Relaxed surfaces of CoZn3 (Pm-3m)

Miller indices refer to the conventional cell with roughly a = 3.7 Å. A slab's termination, or an adsorbate's site, needn't be the most stable one. Unless it was free, the lattice is the bulk crystal's, which may come from another functional.

A (111) slab (6 Co and 18 Zn atoms), relaxed in r2SCAN+rVV10:
24
Lattice="5.2114 0 0 -2.6057 4.5132 0 0 0 24.6577" pbc="T T F"
Zn -1.301 2.257 6.899
Zn 1.301 2.257 6.899
Zn 0 4.511 6.899
Co 0 0 7.182
Zn 1.316 0.76 9.145
Zn 3.895 0.76 9.145
Co 0 3.009 9.102
Zn 2.606 2.993 9.145
Zn 0 1.512 11.255
Co 2.606 1.504 11.294
Zn -1.296 3.757 11.255
Zn 1.296 3.757 11.255
Co 0 0 13.362
Zn -1.296 2.26 13.401
Zn 1.296 2.26 13.401
Zn 0 4.505 13.401
Zn 1.29 0.745 15.512
Zn 3.922 0.745 15.512
Zn 2.606 3.024 15.512
Co 0 3.009 15.552
Co 2.606 1.504 17.477
Zn 0 1.505 17.762
Zn -1.302 3.76 17.762
Zn 1.302 3.76 17.762

A (221) slab (18 Co and 54 Zn atoms), relaxed in r2SCAN+rVV10:
72
Lattice="5.2114 0 0 0 15.6342 0 0 0 26.3034" pbc="T T F"
Zn 1.277 0.243 7.07
Zn 3.935 0.243 7.07
Zn 2.606 13.743 7.517
Co 0 13.822 7.834
Zn 1.301 11.641 8.176
Zn 3.911 11.641 8.176
Zn 2.606 1.728 8.672
Zn 0 9.527 8.799
Co 0 1.464 8.879
Co 2.606 9.617 9.082
Zn 1.307 7.419 9.376
Zn 3.905 7.419 9.376
Zn 1.338 15.075 9.541
Zn 3.873 15.075 9.541
Zn 2.606 5.277 9.935
Zn 0 12.93 10.15
Co 2.606 12.917 10.101
Co 0 5.372 10.226
Zn 1.281 3.117 10.378
Zn 3.93 3.117 10.378
Zn 1.286 10.818 10.792
Zn 3.925 10.818 10.792
Co 2.606 0.9 11.244
Zn 0 0.874 11.269
Co 0 8.677 11.371
Zn 2.606 8.678 11.41
Zn 1.312 14.29 11.941
Zn 3.899 14.29 11.941
Zn 1.32 6.562 11.964
Zn 3.891 6.562 11.964
Co 2.606 4.335 12.377
Zn 0 4.329 12.452
Co 0 12.126 12.613
Zn 2.606 12.122 12.598
Zn 1.304 2.217 13.025
Zn 3.907 2.217 13.025
Zn 1.304 9.942 13.278
Zn 3.908 9.942 13.278
Co 0 0.034 13.69
Zn 2.606 0.038 13.705
Zn 0 7.831 13.85
Co 2.606 7.825 13.926
Zn 1.32 5.597 14.339
Zn 3.891 5.597 14.339
Zn 1.312 13.504 14.362
Zn 3.899 13.504 14.362
Co 0 3.481 14.929
Zn 2.606 3.482 14.894
Zn 0 11.285 15.034
Co 2.606 11.258 15.06
Zn 1.286 1.342 15.511
Zn 3.925 1.342 15.511
Zn 1.281 9.043 15.925
Zn 3.931 9.043 15.925
Co 0 6.787 16.076
Zn 0 14.863 16.153
Co 2.606 14.876 16.201
Zn 2.606 6.882 16.368
Zn 1.338 12.719 16.762
Zn 3.873 12.719 16.762
Zn 1.307 4.74 16.927
Zn 3.905 4.74 16.927
Co 2.606 2.542 17.222
Co 0 10.696 17.425
Zn 0 2.633 17.505
Zn 2.606 10.432 17.631
Zn 1.301 0.518 18.127
Zn 3.911 0.518 18.127
Co 0 13.972 18.469
Zn 2.606 14.051 18.787
Zn 1.277 11.917 19.233
Zn 3.934 11.917 19.233

A (110) slab (8 Co and 24 Zn atoms), relaxed in r2SCAN+rVV10:
32
Lattice="5.2114 0 0 0 7.37 0 0 0 24.4428" pbc="T T F"
Zn 2.018 1.843 7.196
Zn 2.018 5.528 7.196
Zn 5.176 0 8.15
Zn 5.176 3.685 8.15
Co 2.499 0 8.576
Co 2.499 3.685 8.576
Zn 3.83 1.843 9.471
Zn 3.83 5.528 9.471
Zn 1.172 1.843 9.68
Zn 1.172 5.528 9.68
Co 5.078 0 10.822
Co 5.078 3.685 10.822
Zn 2.482 0 11.016
Zn 2.482 3.685 11.016
Zn 3.801 1.843 12.157
Zn 3.801 5.528 12.157
Zn 1.196 1.843 12.285
Zn 1.196 5.528 12.285
Zn 5.087 0 13.427
Zn 5.087 3.685 13.427
Co 2.472 0 13.621
Co 2.472 3.685 13.621
Zn 3.777 1.843 14.763
Zn 3.777 5.528 14.763
Zn 1.225 1.843 14.971
Zn 1.225 5.528 14.971
Co 5.105 0 15.867
Co 5.105 3.685 15.867
Zn 2.57 0 16.293
Zn 2.57 3.685 16.293
Zn 4.623 1.843 17.247
Zn 4.623 5.528 17.247

A (211) slab (14 Co and 42 Zn atoms), relaxed in r2SCAN+rVV10:
56
Lattice="5.2114 0 0 0 12.7653 0 0 0 24.5508" pbc="T T F"
Zn 1.289 10.029 7.255
Zn 3.923 10.029 7.255
Zn 0 7.927 7.449
Zn 0 2.057 7.917
Co 2.606 8.027 7.914
Co 2.606 1.883 8.179
Zn 1.281 5.974 8.327
Zn 3.931 5.974 8.327
Zn 1.301 12.587 8.3
Zn 3.911 12.587 8.3
Zn 2.606 4.071 9.219
Co 0 10.631 9.337
Zn 2.606 10.588 9.312
Co 0 4.064 9.433
Zn 1.255 8.434 9.909
Zn 3.956 8.434 9.909
Zn 1.304 2.016 10.227
Zn 3.907 2.016 10.227
Co 2.606 6.334 10.587
Zn 0 6.29 10.681
Zn 0 12.675 10.714
Co 2.606 12.66 10.824
Zn 1.292 10.574 11.54
Zn 3.92 10.574 11.54
Zn 1.333 4.251 11.598
Zn 3.879 4.251 11.598
Zn 2.606 8.439 12.1
Co 0 8.463 12.174
Co 0 2.174 12.381
Zn 2.606 2.199 12.457
Zn 1.291 0.061 12.998
Zn 3.92 0.061 12.998
Zn 1.332 6.385 12.96
Zn 3.879 6.385 12.96
Co 2.606 10.738 13.716
Zn 0 10.721 13.822
Zn 0 4.346 13.88
Co 2.606 4.301 13.973
Zn 1.304 8.621 14.328
Zn 3.907 8.621 14.328
Zn 1.254 2.199 14.648
Zn 3.957 2.199 14.648
Co 0 6.577 15.124
Zn 2.606 0.039 15.224
Co 0 12.76 15.198
Zn 2.606 6.568 15.335
Zn 1.28 4.673 16.232
Zn 3.932 4.673 16.232
Zn 1.3 10.815 16.245
Zn 3.911 10.815 16.245
Co 2.606 8.755 16.376
Co 2.606 2.623 16.64
Zn 0 8.582 16.639
Zn 0 2.723 17.118
Zn 1.287 0.616 17.273
Zn 3.924 0.616 17.273
